Relaxed structures from a DFT study of these cases:
- (cyclopentadienyl)tris(dimethylamido)hafnium adsorbed on a full inhibitor layer of iodoethane (bound by EtI → C2H4* + I* + ½ H2; 2.5 per nm²) on bare Ru(0001)
- the reaction HfCp(NMe2)3 → C11H22HfN3* + H* (by C-H scission; HfCp(NMe2)3 = (cyclopentadienyl)tris(dimethylamido)hafnium) at a full inhibitor layer of iodoethane (bound by EtI → C2H4* + I* + ½ H2; 2.5 per nm²) on bare Ru(0001)
- the reaction [I]* + HfCp(NMe2)3 → NMe2* + [I]Hf(C5H5)(NMe2)2 (HfCp(NMe2)3 = (cyclopentadienyl)tris(dimethylamido)hafnium) at a full inhibitor layer of iodoethane (bound by EtI → C2H4* + I* + ½ H2; 2.5 per nm²) on bare Ru(0001)
- the reaction HfCp(NMe2)3 → Hf(C5H5)(NMe2)2* + NMe2* (HfCp(NMe2)3 = (cyclopentadienyl)tris(dimethylamido)hafnium) at a full inhibitor layer of iodoethane (bound by EtI → C2H4* + I* + ½ H2; 2.5 per nm²) on bare Ru(0001)
- (cyclopentadienyl)tris(dimethylamido)hafnium adsorbed on a full inhibitor layer of iodoethane (bound by EtI → C2H4* + I* + ½ H2; 2.5 per nm²), less one molecule per cell, on bare Ru(0001)
- the reaction HfCp(NMe2)3 → C11H22HfN3* + H* (by C-H scission; HfCp(NMe2)3 = (cyclopentadienyl)tris(dimethylamido)hafnium) at a full inhibitor layer of iodoethane (bound by EtI → C2H4* + I* + ½ H2; 2.5 per nm²), less one molecule per cell, on bare Ru(0001)

They can include metastable forms and reference structures, such as a clean host or a free molecule. Learned potentials proposed many of the starting structures, and made any amorphous part.

A slab (C19H39HfI4N3Ru100), relaxed in r2SCAN+rVV10 with the first 50 atoms held:
166
Lattice="13.485 0 0 -6.7425 11.6784 0 0 0 30" pbc="T T F"
Ru 0 1.557 6
Ru 2.697 1.557 6
Ru 5.394 1.557 6
Ru 8.091 1.557 6
Ru 10.788 1.557 6
Ru -1.349 3.893 6
Ru 1.348 3.893 6
Ru 4.045 3.893 6
Ru 6.742 3.893 6
Ru 9.439 3.893 6
Ru -2.697 6.229 6
Ru 0 6.229 6
Ru 2.697 6.229 6
Ru 5.394 6.229 6
Ru 8.091 6.229 6
Ru -4.046 8.564 6
Ru -1.349 8.564 6
Ru 1.348 8.564 6
Ru 4.045 8.564 6
Ru 6.742 8.564 6
Ru -5.394 10.9 6
Ru -2.697 10.9 6
Ru 0 10.9 6
Ru 2.697 10.9 6
Ru 5.394 10.9 6
Ru 1.348 0.779 8.126
Ru 4.045 0.779 8.126
Ru 6.742 0.779 8.126
Ru 9.439 0.779 8.126
Ru 12.136 0.779 8.126
Ru 0 3.114 8.126
Ru 2.697 3.114 8.126
Ru 5.394 3.114 8.126
Ru 8.091 3.114 8.126
Ru 10.788 3.114 8.126
Ru -1.349 5.45 8.126
Ru 1.348 5.45 8.126
Ru 4.045 5.45 8.126
Ru 6.742 5.45 8.126
Ru 9.439 5.45 8.126
Ru -2.697 7.786 8.126
Ru 0 7.786 8.126
Ru 2.697 7.786 8.126
Ru 5.394 7.786 8.126
Ru 8.091 7.786 8.126
Ru -4.046 10.121 8.126
Ru -1.349 10.121 8.126
Ru 1.348 10.121 8.126
Ru 4.045 10.121 8.126
Ru 6.742 10.121 8.126
Ru 0.004 1.563 10.249
Ru 1.337 3.897 10.211
Ru -2.69 10.902 10.218
Ru 2.71 10.904 10.205
Ru 5.399 10.892 10.25
Ru 8.104 1.545 10.26
Ru 2.702 1.561 10.267
Ru 5.385 1.558 10.253
Ru 10.79 1.559 10.251
Ru -1.359 3.868 10.258
Ru 4.033 3.881 10.262
Ru 6.736 3.895 10.255
Ru 9.454 3.887 10.264
Ru -2.7 6.22 10.252
Ru 0.005 6.228 10.254
Ru 2.688 6.218 10.253
Ru 5.398 6.221 10.252
Ru 8.095 6.226 10.252
Ru -4.054 8.575 10.269
Ru -1.346 8.571 10.253
Ru 1.35 8.578 10.253
Ru 4.045 8.569 10.257
Ru 6.749 8.566 10.261
Ru -5.388 10.885 10.256
Ru 0.016 10.883 10.259
Ru 1.333 0.754 12.291
Ru 4.027 0.758 12.293
Ru 6.737 0.783 12.279
Ru 9.456 0.777 12.302
Ru 0 3.127 12.304
Ru 5.388 3.097 12.295
Ru 8.101 3.089 12.297
Ru 10.797 3.096 12.299
Ru -1.356 5.438 12.3
Ru 1.35 5.423 12.292
Ru 9.44 5.427 12.313
Ru 4.057 5.454 12.288
Ru 6.762 5.455 12.302
Ru -2.677 7.77 12.281
Ru 0.008 7.775 12.283
Ru 2.701 7.762 12.287
Ru 5.382 7.794 12.295
Ru 8.085 7.779 12.313
Ru -1.36 10.126 12.293
Ru 4.03 10.119 12.294
Ru 6.733 10.118 12.304
Ru 12.159 0.787 12.408
Ru 2.703 3.101 12.412
Ru -4.036 10.109 12.436
Ru 1.329 10.109 12.398
C 2.572 10.806 14.029
C 13.395 0.095 14.078
C 1.484 3.827 14.078
C -2.773 10.806 14.085
H 9.382 0.217 14.297
H 0.911 0.563 14.296
H 1.423 4.919 14.328
H -1.771 10.341 14.301
H 3.552 10.306 14.28
H 4.002 0.206 14.37
H 0.516 3.341 14.358
H 6.678 10.696 14.371
C 12.251 0.854 14.542
C 2.693 3.159 14.531
C 1.391 10.122 14.522
I 6.695 2.271 14.566
I 8.11 6.195 14.571
I -1.275 7.025 14.557
I 4.016 7.005 14.572
C -3.917 10.05 14.559
H -1.044 1.832 14.973
H 2.581 2.191 15.012
H 3.475 3.773 14.966
H -3.727 9.062 14.966
H 1.524 9.141 14.967
H 0.627 10.732 14.995
H 11.473 0.311 15.069
H -4.698 10.592 15.083
H 9.915 2.322 15.403
H -1.588 4.094 15.567
C 10.025 3.066 16.18
C 11.071 4.009 16.258
H 1.102 1.3 16.529
H 9.176 0.56 16.679
H 3.348 10.731 16.84
H 1.133 3.739 16.889
C 9.141 3.298 17.264
C -2.638 4.815 17.399
C 2.916 11.577 17.399
H -0.023 0.3 17.46
C 0.621 1.179 17.513
H 8.247 2.734 17.488
H -2.015 5.629 17.741
N -0.138 2.354 17.877
C 0.7 3.536 17.881
C 9.648 4.378 18.016
H 2.131 11.154 18.046
N 10.663 0.596 18.164
H 1.426 0.979 18.237
H 0.133 4.422 18.184
Hf 11.355 2.512 18.282
H 1.538 3.432 18.586
H 4.99 10.51 18.646
H 9.215 4.789 18.916
C 4.518 11.373 19.14
H 12.03 0.204 19.726
H 3.768 10.982 19.842
N 11.389 2.855 20.301
H 9.299 2.65 20.434
H -0.027 3.041 20.572
C 10.159 2.903 21.061
C -0.952 3.107 21.146
H 9.975 3.899 21.497
H -0.994 4.104 21.614
H 10.175 2.185 21.895
H -0.891 2.374 21.967

A slab (C19H39HfI4N3Ru100), relaxed in r2SCAN+rVV10 with the first 50 atoms held:
166
Lattice="13.485 0 0 -6.7425 11.6784 0 0 0 30" pbc="T T F"
Ru 0 1.557 6
Ru 2.697 1.557 6
Ru 5.394 1.557 6
Ru 8.091 1.557 6
Ru 10.788 1.557 6
Ru -1.349 3.893 6
Ru 1.348 3.893 6
Ru 4.045 3.893 6
Ru 6.742 3.893 6
Ru 9.439 3.893 6
Ru -2.697 6.229 6
Ru 0 6.229 6
Ru 2.697 6.229 6
Ru 5.394 6.229 6
Ru 8.091 6.229 6
Ru -4.046 8.564 6
Ru -1.349 8.564 6
Ru 1.348 8.564 6
Ru 4.045 8.564 6
Ru 6.742 8.564 6
Ru -5.394 10.9 6
Ru -2.697 10.9 6
Ru 0 10.9 6
Ru 2.697 10.9 6
Ru 5.394 10.9 6
Ru 1.348 0.779 8.126
Ru 4.045 0.779 8.126
Ru 6.742 0.779 8.126
Ru 9.439 0.779 8.126
Ru 12.136 0.779 8.126
Ru 0 3.114 8.126
Ru 2.697 3.114 8.126
Ru 5.394 3.114 8.126
Ru 8.091 3.114 8.126
Ru 10.788 3.114 8.126
Ru -1.349 5.45 8.126
Ru 1.348 5.45 8.126
Ru 4.045 5.45 8.126
Ru 6.742 5.45 8.126
Ru 9.439 5.45 8.126
Ru -2.697 7.786 8.126
Ru 0 7.786 8.126
Ru 2.697 7.786 8.126
Ru 5.394 7.786 8.126
Ru 8.091 7.786 8.126
Ru -4.046 10.121 8.126
Ru -1.349 10.121 8.126
Ru 1.348 10.121 8.126
Ru 4.045 10.121 8.126
Ru 6.742 10.121 8.126
Ru 0.004 1.563 10.248
Ru 1.337 3.897 10.21
Ru -2.689 10.903 10.217
Ru 2.71 10.904 10.204
Ru 5.4 10.892 10.249
Ru 8.104 1.545 10.26
Ru 2.702 1.561 10.266
Ru 5.385 1.558 10.253
Ru 10.79 1.559 10.251
Ru -1.359 3.869 10.257
Ru 4.033 3.881 10.26
Ru 6.736 3.895 10.255
Ru 9.455 3.887 10.264
Ru -2.7 6.22 10.252
Ru 0.005 6.228 10.253
Ru 2.688 6.217 10.253
Ru 5.398 6.222 10.252
Ru 8.095 6.226 10.252
Ru -4.054 8.576 10.269
Ru -1.346 8.571 10.253
Ru 1.35 8.578 10.253
Ru 4.045 8.568 10.257
Ru 6.749 8.567 10.261
Ru -5.388 10.884 10.256
Ru 0.017 10.883 10.259
Ru 1.334 0.754 12.29
Ru 4.027 0.758 12.292
Ru 6.737 0.783 12.28
Ru 9.457 0.777 12.301
Ru 0 3.127 12.303
Ru 5.388 3.097 12.294
Ru 8.101 3.089 12.296
Ru 10.797 3.096 12.299
Ru -1.356 5.438 12.3
Ru 1.35 5.423 12.292
Ru 9.44 5.428 12.314
Ru 4.057 5.454 12.288
Ru 6.762 5.455 12.302
Ru -2.678 7.77 12.28
Ru 0.009 7.775 12.284
Ru 2.7 7.763 12.287
Ru 5.382 7.794 12.295
Ru 8.085 7.78 12.314
Ru -1.36 10.127 12.293
Ru 4.03 10.119 12.293
Ru 6.734 10.118 12.304
Ru 12.159 0.787 12.409
Ru 2.704 3.101 12.409
Ru -4.036 10.11 12.436
Ru 1.33 10.109 12.399
C 2.568 10.805 14.033
C 13.397 0.096 14.08
C 1.484 3.828 14.073
C -2.775 10.806 14.085
H 9.377 0.216 14.298
H 0.911 0.567 14.299
H 1.421 4.92 14.324
H -1.773 10.343 14.301
H 3.548 10.306 14.285
H 4.001 0.207 14.368
H 0.516 3.342 14.355
H 6.682 10.698 14.373
C 12.252 0.855 14.543
C 2.693 3.159 14.529
C 1.387 10.121 14.525
I 6.693 2.274 14.563
I 8.107 6.195 14.57
I -1.276 7.026 14.557
I 4.014 7.004 14.571
C -3.919 10.05 14.559
H -1.043 1.832 14.977
H 2.579 2.192 15.011
H 3.474 3.774 14.964
H -3.729 9.064 14.968
H 1.519 9.141 14.97
H 0.622 10.731 14.995
H 11.473 0.31 15.067
H -4.699 10.595 15.083
H 9.912 2.283 15.402
H -1.626 4.094 15.544
C 10.009 3.036 16.171
C 11.037 3.999 16.239
H 1.118 1.27 16.562
H 9.236 0.512 16.665
H 1.162 3.712 16.824
H 3.435 10.706 16.871
C 9.123 3.26 17.257
C -2.684 4.81 17.374
C 2.971 11.55 17.406
H -0.014 0.314 17.529
C 0.626 1.197 17.546
H 8.242 2.68 17.488
H -2.075 5.638 17.707
N -0.141 2.384 17.845
C 0.691 3.57 17.808
C 9.612 4.355 17.998
H 0.109 4.469 18.033
H 2.178 11.12 18.04
N 10.682 0.599 18.188
H 1.424 1.035 18.288
Hf 11.355 2.527 18.272
H 1.502 3.516 18.55
H 5.031 10.542 18.727
H 9.174 4.767 18.895
C 4.524 11.4 19.194
H 12.002 0.253 19.803
H 3.756 10.998 19.871
N 11.415 2.899 20.284
H 9.326 2.7 20.456
H 0.003 3.094 20.518
C 10.197 2.958 21.065
C -0.912 3.167 21.107
H 10.023 3.958 21.493
H -0.949 4.171 21.558
H 10.227 2.247 21.905
H -0.836 2.448 21.938

A slab (C19H39HfI4N3Ru100), relaxed in r2SCAN+rVV10 with the first 50 atoms held:
166
Lattice="13.485 0 0 -6.7425 11.6784 0 0 0 30" pbc="T T F"
Ru 0 1.557 6
Ru 2.697 1.557 6
Ru 5.394 1.557 6
Ru 8.091 1.557 6
Ru 10.788 1.557 6
Ru -1.349 3.893 6
Ru 1.348 3.893 6
Ru 4.045 3.893 6
Ru 6.742 3.893 6
Ru 9.439 3.893 6
Ru -2.697 6.229 6
Ru 0 6.229 6
Ru 2.697 6.229 6
Ru 5.394 6.229 6
Ru 8.091 6.229 6
Ru -4.046 8.564 6
Ru -1.349 8.564 6
Ru 1.348 8.564 6
Ru 4.045 8.564 6
Ru 6.742 8.564 6
Ru -5.394 10.9 6
Ru -2.697 10.9 6
Ru 0 10.9 6
Ru 2.697 10.9 6
Ru 5.394 10.9 6
Ru 1.348 0.779 8.126
Ru 4.045 0.779 8.126
Ru 6.742 0.779 8.126
Ru 9.439 0.779 8.126
Ru 12.136 0.779 8.126
Ru 0 3.114 8.126
Ru 2.697 3.114 8.126
Ru 5.394 3.114 8.126
Ru 8.091 3.114 8.126
Ru 10.788 3.114 8.126
Ru -1.349 5.45 8.126
Ru 1.348 5.45 8.126
Ru 4.045 5.45 8.126
Ru 6.742 5.45 8.126
Ru 9.439 5.45 8.126
Ru -2.697 7.786 8.126
Ru 0 7.786 8.126
Ru 2.697 7.786 8.126
Ru 5.394 7.786 8.126
Ru 8.091 7.786 8.126
Ru -4.046 10.121 8.126
Ru -1.349 10.121 8.126
Ru 1.348 10.121 8.126
Ru 4.045 10.121 8.126
Ru 6.742 10.121 8.126
Ru 0.006 1.564 10.242
Ru 10.793 1.555 10.239
Ru 1.341 3.896 10.209
Ru 0.005 6.227 10.249
Ru 8.091 6.229 10.245
Ru -2.69 10.903 10.216
Ru 2.71 10.901 10.201
Ru 5.402 10.891 10.247
Ru 8.103 1.546 10.256
Ru 2.705 1.562 10.265
Ru 5.385 1.558 10.254
Ru -1.358 3.874 10.269
Ru 4.035 3.879 10.266
Ru 6.734 3.896 10.254
Ru 9.455 3.888 10.276
Ru -2.701 6.22 10.265
Ru 2.69 6.215 10.252
Ru 5.397 6.222 10.251
Ru -4.052 8.575 10.269
Ru -1.349 8.57 10.252
Ru 1.351 8.577 10.252
Ru 4.045 8.568 10.255
Ru 6.749 8.565 10.259
Ru -5.386 10.885 10.252
Ru 0.016 10.883 10.259
Ru 1.337 0.752 12.285
Ru 4.027 0.76 12.292
Ru 6.74 0.782 12.28
Ru 9.452 0.777 12.291
Ru 0.019 3.121 12.298
Ru 5.387 3.098 12.298
Ru 8.089 3.087 12.295
Ru 10.787 3.069 12.331
Ru -1.334 5.446 12.334
Ru 1.352 5.418 12.289
Ru 9.416 5.437 12.347
Ru 4.059 5.452 12.29
Ru 6.758 5.454 12.3
Ru -2.678 7.784 12.288
Ru 0.008 7.778 12.275
Ru 2.699 7.761 12.283
Ru 5.379 7.796 12.293
Ru 8.085 7.787 12.306
Ru -1.361 10.127 12.288
Ru 4.031 10.117 12.289
Ru 6.739 10.116 12.302
Ru 12.158 0.78 12.396
Ru 2.702 3.101 12.425
Ru -4.032 10.11 12.444
Ru 1.33 10.105 12.399
H 10.78 4.6 13.333
C 2.566 10.792 14.03
C 13.414 0.076 14.072
C 1.482 3.823 14.087
C -2.772 10.817 14.086
H 9.375 0.204 14.285
H 0.918 0.552 14.31
H 0.496 3.347 14.333
H 1.425 4.913 14.34
H 3.549 10.294 14.272
H -1.77 10.355 14.302
H 4.004 0.219 14.369
H 6.704 10.676 14.364
C 12.243 0.822 14.509
C 2.678 3.132 14.548
C 1.381 10.102 14.517
I 6.711 2.271 14.599
I 8.026 6.279 14.609
I 3.993 7.002 14.587
I -1.219 7.134 14.599
C -3.915 10.058 14.561
H 12.413 1.811 14.921
H 11.472 0.267 15.038
H 2.551 2.158 15.016
H 3.463 3.733 14.996
H -3.721 9.074 14.977
H 1.514 9.121 14.962
H 0.609 10.708 14.983
H 9.631 3.72 15.079
H -4.697 10.603 15.083
H 9.805 1.898 15.416
C 10.05 2.918 15.682
H -3.003 5.221 16.408
H 4.024 9.962 16.418
H 0.49 2.719 16.479
H 2.194 11.62 16.552
H 0.294 0.061 16.735
N 10.798 3.153 16.715
H -1.326 4.752 16.731
C -2.368 4.554 16.994
C 0.338 2.178 17.401
C 4.339 10.251 17.428
C 0.259 0.776 17.544
H 5.418 10.122 17.495
C 9.271 0.154 17.573
N 3.967 11.617 17.724
H 8.995 1.197 17.796
H -2.511 4.768 18.055
H 3.86 9.552 18.127
Hf 11.494 1.703 18.223
H 1.951 11.198 18.259
C 0.215 2.756 18.69
C 0.072 0.485 18.916
H 0.25 3.813 18.912
H 6.699 11.18 19.346
C 0.053 1.71 19.629
N 10.471 2.332 19.872
H 9.223 0.654 20.126
H -1.833 4.068 20.106
C 9.444 1.609 20.599
C 10.841 3.53 20.601
H -0.077 1.824 20.694
H 8.511 2.187 20.658
H 9.992 4.222 20.686
H 9.766 1.405 21.63
H 11.174 3.294 21.623

A slab (C19H39HfI4N3Ru100), relaxed in r2SCAN+rVV10 with the first 50 atoms held:
166
Lattice="13.485 0 0 -6.7425 11.6784 0 0 0 30" pbc="T T F"
Ru 0 1.557 6
Ru 2.697 1.557 6
Ru 5.394 1.557 6
Ru 8.091 1.557 6
Ru 10.788 1.557 6
Ru -1.349 3.893 6
Ru 1.348 3.893 6
Ru 4.045 3.893 6
Ru 6.742 3.893 6
Ru 9.439 3.893 6
Ru -2.697 6.229 6
Ru 0 6.229 6
Ru 2.697 6.229 6
Ru 5.394 6.229 6
Ru 8.091 6.229 6
Ru -4.046 8.564 6
Ru -1.349 8.564 6
Ru 1.348 8.564 6
Ru 4.045 8.564 6
Ru 6.742 8.564 6
Ru -5.394 10.9 6
Ru -2.697 10.9 6
Ru 0 10.9 6
Ru 2.697 10.9 6
Ru 5.394 10.9 6
Ru 1.348 0.779 8.126
Ru 4.045 0.779 8.126
Ru 6.742 0.779 8.126
Ru 9.439 0.779 8.126
Ru 12.136 0.779 8.126
Ru 0 3.114 8.126
Ru 2.697 3.114 8.126
Ru 5.394 3.114 8.126
Ru 8.091 3.114 8.126
Ru 10.788 3.114 8.126
Ru -1.349 5.45 8.126
Ru 1.348 5.45 8.126
Ru 4.045 5.45 8.126
Ru 6.742 5.45 8.126
Ru 9.439 5.45 8.126
Ru -2.697 7.786 8.126
Ru 0 7.786 8.126
Ru 2.697 7.786 8.126
Ru 5.394 7.786 8.126
Ru 8.091 7.786 8.126
Ru -4.046 10.121 8.126
Ru -1.349 10.121 8.126
Ru 1.348 10.121 8.126
Ru 4.045 10.121 8.126
Ru 6.742 10.121 8.126
Ru 0.006 1.564 10.241
Ru 10.792 1.555 10.24
Ru 1.341 3.897 10.208
Ru 0.004 6.228 10.249
Ru 8.091 6.229 10.245
Ru -2.69 10.904 10.216
Ru 2.709 10.901 10.201
Ru 5.402 10.89 10.247
Ru 8.103 1.546 10.255
Ru 2.705 1.562 10.264
Ru 5.384 1.558 10.254
Ru -1.358 3.873 10.268
Ru 4.036 3.879 10.266
Ru 6.734 3.896 10.254
Ru 9.455 3.888 10.275
Ru -2.702 6.22 10.265
Ru 2.689 6.215 10.252
Ru 5.397 6.222 10.251
Ru -4.052 8.575 10.27
Ru -1.349 8.57 10.253
Ru 1.35 8.577 10.253
Ru 4.045 8.568 10.255
Ru 6.748 8.566 10.259
Ru -5.386 10.884 10.252
Ru 0.016 10.883 10.26
Ru 1.338 0.752 12.285
Ru 4.026 0.76 12.292
Ru 6.74 0.782 12.28
Ru 9.451 0.776 12.29
Ru 0.019 3.121 12.297
Ru 5.388 3.098 12.298
Ru 8.089 3.087 12.292
Ru 10.789 3.071 12.329
Ru -1.334 5.445 12.333
Ru 1.352 5.418 12.289
Ru 9.415 5.439 12.346
Ru 4.059 5.453 12.29
Ru 6.757 5.453 12.299
Ru -2.678 7.783 12.288
Ru 0.007 7.777 12.277
Ru 2.699 7.762 12.284
Ru 5.378 7.797 12.293
Ru 8.085 7.788 12.306
Ru -1.362 10.128 12.29
Ru 4.031 10.117 12.288
Ru 6.739 10.118 12.302
Ru 12.157 0.782 12.396
Ru 2.702 3.102 12.425
Ru -4.032 10.111 12.445
Ru 1.33 10.105 12.401
H 10.777 4.599 13.332
C 2.564 10.794 14.034
C 13.415 0.076 14.075
C 1.482 3.824 14.084
C -2.771 10.816 14.089
H 9.372 0.207 14.287
H 0.919 0.552 14.311
H 0.495 3.348 14.327
H 1.424 4.913 14.338
H 3.546 10.298 14.276
H -1.768 10.354 14.303
H 4.005 0.216 14.372
H 6.703 10.677 14.369
C 12.244 0.825 14.509
C 2.677 3.132 14.547
C 1.379 10.106 14.521
I 6.728 2.273 14.597
I 8.012 6.29 14.608
I 3.99 7.004 14.587
I -1.215 7.112 14.602
C -3.913 10.054 14.563
H 12.415 1.814 14.923
H 11.472 0.27 15.036
H 2.547 2.159 15.017
H 3.461 3.733 14.997
H -3.717 9.07 14.976
H 1.512 9.125 14.967
H 0.607 10.713 14.987
H 9.594 3.755 15.084
H -4.695 10.596 15.087
H 9.906 1.943 15.366
C 10.06 2.97 15.673
H 10.419 5.285 16.368
H 4.123 10.025 16.434
H 0.46 2.849 16.468
H 2.257 11.647 16.545
H 0.325 0.187 16.74
N 10.757 3.231 16.735
C -2.561 4.641 17.09
H -1.5 4.9 17.101
C 0.328 2.309 17.394
C 4.413 10.321 17.45
C 0.282 0.906 17.545
H 5.493 10.207 17.539
C 9.32 0.197 17.567
N 10.758 0.002 17.736
H 9.029 1.24 17.773
H 10.507 4.821 18.084
H 3.931 9.616 18.14
Hf 11.502 1.785 18.227
H 1.999 11.242 18.253
C 0.199 2.891 18.681
C 0.108 0.618 18.92
H 0.214 3.949 18.897
H 6.761 11.314 19.357
C 0.065 1.847 19.626
N 10.467 2.412 19.871
H 9.214 0.735 20.111
H -1.862 4.166 20.099
C 9.448 1.679 20.599
C 10.833 3.608 20.605
H -0.061 1.964 20.691
H 8.518 2.26 20.681
H 9.974 4.285 20.715
H 9.782 1.454 21.621
H 11.189 3.366 21.618

A slab (C17H35HfI3N3Ru100), relaxed in r2SCAN+rVV10 with the first 50 atoms held:
159
Lattice="13.485 0 0 -6.7425 11.6784 0 0 0 27.5" pbc="T T F"
Ru 0 1.557 6
Ru 2.697 1.557 6
Ru 5.394 1.557 6
Ru 8.091 1.557 6
Ru 10.788 1.557 6
Ru -1.349 3.893 6
Ru 1.348 3.893 6
Ru 4.045 3.893 6
Ru 6.742 3.893 6
Ru 9.439 3.893 6
Ru -2.697 6.229 6
Ru 0 6.229 6
Ru 2.697 6.229 6
Ru 5.394 6.229 6
Ru 8.091 6.229 6
Ru -4.046 8.564 6
Ru -1.349 8.564 6
Ru 1.348 8.564 6
Ru 4.045 8.564 6
Ru 6.742 8.564 6
Ru -5.394 10.9 6
Ru -2.697 10.9 6
Ru 0 10.9 6
Ru 2.697 10.9 6
Ru 5.394 10.9 6
Ru 1.348 0.779 8.126
Ru 4.045 0.779 8.126
Ru 6.742 0.779 8.126
Ru 9.439 0.779 8.126
Ru 12.136 0.779 8.126
Ru 0 3.114 8.126
Ru 2.697 3.114 8.126
Ru 5.394 3.114 8.126
Ru 8.091 3.114 8.126
Ru 10.788 3.114 8.126
Ru -1.349 5.45 8.126
Ru 1.348 5.45 8.126
Ru 4.045 5.45 8.126
Ru 6.742 5.45 8.126
Ru 9.439 5.45 8.126
Ru -2.697 7.786 8.126
Ru 0 7.786 8.126
Ru 2.697 7.786 8.126
Ru 5.394 7.786 8.126
Ru 8.091 7.786 8.126
Ru -4.046 10.121 8.126
Ru -1.349 10.121 8.126
Ru 1.348 10.121 8.126
Ru 4.045 10.121 8.126
Ru 6.742 10.121 8.126
Ru 10.78 1.565 10.206
Ru 1.341 3.896 10.208
Ru -2.695 6.222 10.25
Ru 0.012 6.232 10.246
Ru 2.699 6.224 10.239
Ru 5.393 6.228 10.244
Ru 8.094 6.23 10.247
Ru 4.051 8.549 10.24
Ru 1.356 8.567 10.239
Ru -2.683 10.904 10.213
Ru 8.098 1.549 10.261
Ru 0.003 1.552 10.259
Ru 2.705 1.562 10.262
Ru 5.394 1.557 10.253
Ru -1.356 3.872 10.258
Ru 4.039 3.885 10.272
Ru 6.74 3.894 10.262
Ru 9.453 3.89 10.264
Ru -4.044 8.575 10.272
Ru -1.352 8.575 10.265
Ru 6.741 8.563 10.256
Ru -5.382 10.887 10.263
Ru 0.007 10.885 10.259
Ru 2.694 10.901 10.252
Ru 5.403 10.904 10.257
Ru 1.338 0.758 12.276
Ru 4.041 0.76 12.297
Ru 6.779 0.763 12.301
Ru 9.463 0.759 12.304
Ru 0.039 3.111 12.293
Ru 5.397 3.109 12.305
Ru 8.088 3.1 12.29
Ru 10.81 3.104 12.314
Ru -1.348 5.439 12.288
Ru 1.367 5.427 12.284
Ru 4.066 5.446 12.27
Ru 9.446 5.431 12.303
Ru 6.754 5.459 12.305
Ru -2.676 7.768 12.29
Ru 0.004 7.78 12.293
Ru 8.095 7.772 12.309
Ru -1.335 10.122 12.318
Ru 1.316 10.118 12.279
Ru 4.039 10.104 12.281
Ru 6.774 10.122 12.283
Ru 12.17 0.785 12.402
Ru 2.702 3.102 12.422
Ru 2.686 7.787 12.384
Ru 5.374 7.786 12.408
Ru -4.052 10.125 12.418
C 10.962 1.517 14.067
C 1.476 3.839 14.073
C -2.805 10.865 14.062
H 4.016 0.286 14.295
H 10.836 2.615 14.301
H 0.494 3.374 14.336
H 1.411 4.932 14.316
H -1.838 10.37 14.347
H 10.024 0.983 14.366
C 2.764 8.773 14.386
C 5.143 8.754 14.424
C 3.96 9.656 14.387
C 12.225 0.946 14.522
C 2.665 3.145 14.542
C 3.197 7.38 14.478
C 4.678 7.369 14.492
C -4.015 10.218 14.545
I 6.779 2.296 14.583
I 8.153 6.224 14.592
I -1.269 6.992 14.579
H 1.783 9.116 14.7
H 6.117 9.067 14.782
H -0.539 1.638 14.95
H 2.597 6.582 14.892
H 5.26 6.555 14.908
H 3.932 10.606 14.913
H 2.524 2.181 15.025
H 3.461 3.739 14.983
H -3.913 9.248 15.022
H -4.774 10.857 14.99
H 5.468 11.673 15.042
H 1.531 11.263 16.248
H 6.295 10.341 16.636
H 4.165 5.587 16.718
Hf 3.89 8.546 16.683
H 1.083 9.599 16.673
H 7.568 9.112 16.764
H 2.464 5.107 16.852
C 1.599 10.494 17.035
C 6.7 9.553 17.28
H 10.38 0.532 17.362
C 3.275 5.658 17.353
N 2.973 10.198 17.405
N 2.915 7.038 17.61
N 5.694 8.559 17.599
H 1.032 10.86 17.902
H 0.871 6.65 17.996
C 3.599 11.341 18.038
H 7.086 7.036 18.068
H 7.072 10.046 18.19
H 3.503 5.124 18.286
H 4.618 11.101 18.345
C 1.746 7.125 18.463
C 6.225 7.56 18.508
H 1.504 8.166 18.676
H 5.461 6.823 18.755
H 3.041 11.65 18.932
H 1.921 6.616 19.421
H 6.567 8.021 19.445
